Relaxed structures: P-3m1 HfSe2(0001) on R-3m KDyS2(10-14)

12 cells of HfSe2(0001) on 4 of KDyS2(10-14), with [5-1-40] along [3-2-1-1]; the film is strained by −1.2% and −4.2% in the plane and +2.2% along its normal. The learned potential PET-MAD placed the film on the substrate, for up to three pairs of terminations. DFT then relaxed up to 6 Å on each side of the interface, with the rest of the substrate held and the rest of the film rigid, and the same atoms of each slab alone.

The interface (28 Dy, 48 Hf, 28 K, 56 S and 96 Se atoms), relaxed in r2SCAN+rVV10:
256
Lattice="4.0184 8.6279 0 -12.0551 8.6279 0 0 0 57.6" pbc="T T F"
K -8.031 5.969 7.18
K -4.013 5.969 7.18
K 0.006 5.969 7.18
S -10.043 8.453 7.175
S -6.025 8.453 7.175
S -2.007 8.453 7.175
S 2.012 8.453 7.175
K -8.031 14.597 7.18
S -2.008 3.482 7.526
S -10.044 12.11 7.526
S -6.026 12.11 7.526
S -2.008 12.11 7.526
Dy 0 1.564 7.559
Dy -8.037 10.192 7.559
Dy -4.018 10.192 7.559
Dy 0 10.192 7.559
S 0.001 1.685 10.204
S -8.036 10.313 10.204
S -4.018 10.313 10.204
S 0.001 10.313 10.204
Dy -2.01 3.602 10.275
K -10.044 7.853 10.277
K -6.026 7.853 10.277
K -2.007 7.853 10.277
K 2.011 7.853 10.277
Dy -10.046 12.23 10.275
Dy -6.028 12.23 10.275
Dy -2.01 12.23 10.275
S -4.019 5.452 10.454
S 0 5.452 10.454
S -8.037 14.08 10.454
S -4.019 14.08 10.454
S -2.009 3.582 13.052
S -10.046 12.21 13.052
S -6.028 12.21 13.052
S -2.009 12.21 13.052
K 0 1.142 13.233
Dy -4.018 5.456 13.233
Dy 0 5.456 13.233
K -8.037 9.77 13.233
K -4.018 9.77 13.233
K 0 9.77 13.233
Dy -8.037 14.084 13.233
Dy -4.018 14.084 13.233
S -10.046 7.329 13.414
S -6.028 7.329 13.414
S -2.009 7.329 13.414
S 2.009 7.329 13.414
S -4.018 5.454 15.986
S 0 5.454 15.986
S -8.037 14.082 15.986
S -4.018 14.082 15.986
K -2.009 3.013 16.167
Dy -10.046 7.327 16.167
Dy -6.028 7.327 16.167
Dy -2.009 7.327 16.167
Dy 2.009 7.327 16.167
K -10.046 11.641 16.167
K -6.028 11.641 16.167
K -2.009 11.641 16.167
S 0 0.573 16.348
S -8.037 9.201 16.348
S -4.018 9.201 16.348
S 0 9.201 16.348
S -10.046 7.325 18.92
S -6.028 7.325 18.92
S -2.009 7.325 18.92
S 2.009 7.325 18.92
Dy 0 0.571 19.101
K -4.018 4.885 19.101
K 0 4.885 19.101
Dy -8.037 9.199 19.101
Dy -4.018 9.199 19.101
Dy 0 9.199 19.101
K -8.037 13.513 19.101
K -4.018 13.513 19.101
S -2.009 2.444 19.282
S -10.046 11.072 19.282
S -6.028 11.072 19.282
S -2.009 11.072 19.282
S -0.001 0.562 21.862
S -8.037 9.188 21.869
S -4.016 9.188 21.867
S 0 9.192 21.874
Dy -2.01 2.409 22.04
K -6.036 6.783 22.034
K -2 6.781 22.024
K 2.004 6.778 22.03
Dy -10.039 11.034 22.046
Dy -6.03 11.035 22.047
Dy -2.011 11.035 22.045
K -6.02 15.405 22.031
S -4.022 4.319 22.143
S 0.004 4.311 22.148
S -8.035 12.944 22.149
S -4.019 12.937 22.154
S -2.011 2.521 24.774
Dy -4.039 4.418 24.773
Dy 0.024 4.396 24.784
S -10.037 11.132 24.784
S -6.036 11.132 24.781
S -2.006 11.149 24.793
Dy -8.031 13.04 24.789
Dy -4.026 13.031 24.795
K -0.02 0.03 25.046
S -6.038 6.183 25.099
S -2.007 6.168 25.088
S 2.01 6.167 25.091
K -3.997 8.688 25.092
S -6.019 14.798 25.094
K -8.033 8.674 25.185
K 0.005 8.685 25.201
Se 1.013 3.972 28.243
Se -5.277 4.673 28.246
Se -8.33 6.832 28.22
Se -4.982 8.251 28.25
Se -8.012 10.435 28.216
Se -4.628 11.87 28.187
Se -7.68 14.036 28.209
Se -2.305 2.525 28.297
Se -1.959 6.119 28.315
Se 1.37 7.564 28.282
Se -11.362 9.007 28.259
Se -1.615 9.702 28.266
Hf -7.095 8.519 29.829
Hf -3.738 9.963 29.831
Hf -10.115 10.688 29.847
Hf -6.752 12.123 29.79
Hf -3.384 13.563 29.81
Hf -6.414 15.701 29.822
Hf -1.076 4.218 29.901
Hf 2.279 5.651 29.851
Hf -4.056 6.356 29.881
Hf -0.735 7.789 29.907
Hf 2.6 9.246 29.895
Hf -0.388 11.393 29.89
Se -6.195 6.618 31.44
Se -9.203 8.768 31.425
Se -5.857 10.224 31.409
Se -2.522 11.656 31.441
Se -8.845 12.359 31.42
Se -5.508 13.792 31.402
Se -8.51 15.947 31.446
Se -0.139 2.295 31.478
Se -3.183 4.453 31.499
Se 0.206 5.886 31.49
Se -2.856 8.082 31.474
Se 0.508 9.492 31.505
Se -2.25 2.563 34.532
Se 1.098 4.001 34.532
Se -5.264 4.72 34.532
Se -1.916 6.158 34.532
Se -8.278 6.877 34.532
Se 1.433 7.596 34.532
Se -4.929 8.315 34.532
Se -11.292 9.034 34.532
Se -1.581 9.753 34.532
Se -7.943 10.472 34.532
Se -4.594 11.91 34.532
Se -7.608 14.067 34.532
Hf -1.007 4.25 36.13
Hf 2.341 5.687 36.13
Hf -4.021 6.406 36.13
Hf -0.673 7.844 36.13
Hf -7.035 8.563 36.13
Hf 2.676 9.282 36.13
Hf -3.686 10.001 36.13
Hf -10.049 10.72 36.13
Hf -0.338 11.439 36.13
Hf -6.7 12.158 36.13
Hf -3.352 13.596 36.13
Hf -6.365 15.753 36.13
Se -0.107 2.341 37.73
Se -3.12 4.498 37.73
Se 0.228 5.936 37.73
Se -6.134 6.655 37.73
Se -2.786 8.093 37.73
Se -9.148 8.812 37.73
Se 0.563 9.531 37.73
Se -5.799 10.25 37.73
Se -2.451 11.688 37.73
Se -8.813 12.407 37.73
Se -5.465 13.845 37.73
Se -8.478 16.002 37.73
Se -2.25 2.563 40.861
Se 1.098 4.001 40.861
Se -5.264 4.72 40.861
Se -1.916 6.158 40.861
Se -8.278 6.877 40.861
Se 1.433 7.596 40.861
Se -4.929 8.315 40.861
Se -11.292 9.034 40.861
Se -1.581 9.753 40.861
Se -7.943 10.472 40.861
Se -4.594 11.91 40.861
Se -7.608 14.067 40.861
Hf -1.007 4.25 42.46
Hf 2.341 5.687 42.46
Hf -4.021 6.406 42.46
Hf -0.673 7.844 42.46
Hf -7.035 8.563 42.46
Hf 2.676 9.282 42.46
Hf -3.686 10.001 42.46
Hf -10.049 10.72 42.46
Hf -0.338 11.439 42.46
Hf -6.7 12.158 42.46
Hf -3.352 13.596 42.46
Hf -6.365 15.753 42.46
Se -0.107 2.341 44.059
Se -3.12 4.498 44.059
Se 0.228 5.936 44.059
Se -6.134 6.655 44.059
Se -2.786 8.093 44.059
Se -9.148 8.812 44.059
Se 0.563 9.531 44.059
Se -5.799 10.25 44.059
Se -2.451 11.688 44.059
Se -8.813 12.407 44.059
Se -5.465 13.845 44.059
Se -8.478 16.002 44.059
Se -2.225 2.59 47.222
Se 1.124 4.028 47.222
Se -5.238 4.747 47.222
Se -1.89 6.185 47.222
Se -8.252 6.904 47.222
Se 1.459 7.623 47.222
Se -4.904 8.342 47.222
Se -11.266 9.061 47.222
Se -1.555 9.78 47.222
Se -7.917 10.499 47.222
Se -4.569 11.937 47.222
Se -7.583 14.094 47.222
Hf -0.981 4.27 48.817
Hf 2.368 5.708 48.817
Hf -3.994 6.427 48.817
Hf -0.646 7.865 48.817
Hf -7.008 8.584 48.817
Hf 2.703 9.303 48.817
Hf -3.66 10.022 48.817
Hf -10.022 10.741 48.817
Hf -0.311 11.46 48.817
Hf -6.673 12.179 48.817
Hf -3.325 13.617 48.817
Hf -6.338 15.774 48.817
Se -0.073 2.372 50.413
Se -3.086 4.529 50.413
Se 0.262 5.967 50.413
Se -6.1 6.686 50.413
Se -2.752 8.124 50.413
Se -9.114 8.843 50.413
Se 0.597 9.562 50.413
Se -5.765 10.281 50.413
Se -2.417 11.719 50.413
Se -8.779 12.438 50.413
Se -5.43 13.876 50.413
Se -8.444 16.033 50.413

The strained slab of P-3m1 HfSe2(0001) alone (48 Hf and 96 Se atoms), relaxed in r2SCAN+rVV10:
144
Lattice="4.0184 8.6279 0 -12.0551 8.6279 0 0 0 35.84" pbc="T T F"
Se -2.347 2.466 6.825
Se 1.002 3.904 6.825
Se -5.361 4.623 6.825
Se -2.012 6.061 6.825
Se -8.374 6.78 6.825
Se 1.337 7.499 6.825
Se -5.026 8.218 6.825
Se -11.388 8.937 6.826
Se -1.677 9.656 6.825
Se -8.039 10.375 6.825
Se -4.691 11.813 6.825
Se -7.705 13.97 6.825
Hf -1.105 4.152 8.426
Hf 2.244 5.59 8.426
Hf -4.119 6.309 8.426
Hf -0.77 7.747 8.426
Hf -7.132 8.466 8.426
Hf 2.578 9.185 8.426
Hf -3.784 9.904 8.426
Hf -10.146 10.623 8.426
Hf -0.435 11.342 8.426
Hf -6.798 12.061 8.426
Hf -3.449 13.499 8.426
Hf -6.463 15.656 8.427
Se -0.199 2.245 10.026
Se -3.212 4.402 10.026
Se 0.136 5.84 10.026
Se -6.226 6.559 10.026
Se -2.877 7.997 10.026
Se -9.239 8.716 10.026
Se 0.471 9.435 10.026
Se -5.891 10.154 10.026
Se -2.542 11.592 10.026
Se -8.905 12.311 10.027
Se -5.556 13.749 10.026
Se -8.57 15.906 10.026
Se -2.25 2.567 13.137
Se 1.099 4.005 13.137
Se -5.263 4.724 13.137
Se -1.915 6.162 13.137
Se -8.277 6.881 13.137
Se 1.434 7.6 13.137
Se -4.929 8.319 13.137
Se -11.291 9.038 13.137
Se -1.58 9.757 13.137
Se -7.942 10.476 13.137
Se -4.594 11.914 13.137
Se -7.608 14.071 13.137
Hf -1.007 4.253 14.736
Hf 2.342 5.691 14.736
Hf -4.021 6.41 14.736
Hf -0.672 7.848 14.736
Hf -7.034 8.567 14.736
Hf 2.677 9.286 14.736
Hf -3.686 10.005 14.736
Hf -10.048 10.724 14.736
Hf -0.337 11.443 14.736
Hf -6.699 12.162 14.736
Hf -3.351 13.6 14.736
Hf -6.365 15.757 14.736
Se -0.106 2.345 16.335
Se -3.12 4.502 16.335
Se 0.229 5.94 16.335
Se -6.134 6.659 16.335
Se -2.785 8.097 16.335
Se -9.148 8.816 16.335
Se 0.564 9.535 16.335
Se -5.799 10.254 16.335
Se -2.45 11.692 16.335
Se -8.813 12.411 16.335
Se -5.464 13.849 16.335
Se -8.478 16.006 16.335
Se -2.25 2.567 19.466
Se 1.099 4.005 19.466
Se -5.263 4.724 19.466
Se -1.915 6.162 19.466
Se -8.277 6.881 19.466
Se 1.434 7.6 19.466
Se -4.929 8.319 19.466
Se -11.291 9.038 19.466
Se -1.58 9.757 19.466
Se -7.942 10.476 19.466
Se -4.594 11.914 19.466
Se -7.608 14.071 19.466
Hf -1.007 4.253 21.065
Hf 2.342 5.691 21.065
Hf -4.021 6.41 21.065
Hf -0.672 7.848 21.065
Hf -7.034 8.567 21.065
Hf 2.677 9.286 21.065
Hf -3.686 10.005 21.065
Hf -10.048 10.724 21.065
Hf -0.337 11.443 21.065
Hf -6.699 12.162 21.065
Hf -3.351 13.6 21.065
Hf -6.365 15.757 21.065
Se -0.106 2.345 22.664
Se -3.12 4.502 22.664
Se 0.229 5.94 22.664
Se -6.134 6.659 22.664
Se -2.785 8.097 22.664
Se -9.148 8.816 22.664
Se 0.564 9.535 22.664
Se -5.799 10.254 22.664
Se -2.45 11.692 22.664
Se -8.813 12.411 22.664
Se -5.464 13.849 22.664
Se -8.478 16.006 22.664
Se -2.224 2.594 25.827
Se 1.124 4.032 25.827
Se -5.238 4.751 25.827
Se -1.889 6.189 25.827
Se -8.252 6.908 25.827
Se 1.459 7.627 25.827
Se -4.903 8.346 25.827
Se -11.265 9.065 25.827
Se -1.554 9.784 25.827
Se -7.917 10.503 25.827
Se -4.568 11.941 25.827
Se -7.582 14.098 25.827
Hf -0.98 4.274 27.422
Hf 2.369 5.712 27.422
Hf -3.994 6.431 27.422
Hf -0.645 7.869 27.422
Hf -7.008 8.588 27.422
Hf 2.704 9.307 27.422
Hf -3.659 10.026 27.422
Hf -10.021 10.745 27.422
Hf -0.31 11.464 27.422
Hf -6.673 12.183 27.422
Hf -3.324 13.621 27.422
Hf -6.338 15.778 27.422
Se -0.072 2.375 29.019
Se -3.086 4.532 29.019
Se 0.263 5.97 29.019
Se -6.1 6.689 29.019
Se -2.751 8.127 29.019
Se -9.113 8.846 29.019
Se 0.598 9.565 29.019
Se -5.765 10.284 29.019
Se -2.416 11.722 29.019
Se -8.778 12.441 29.019
Se -5.43 13.879 29.019
Se -8.444 16.036 29.019
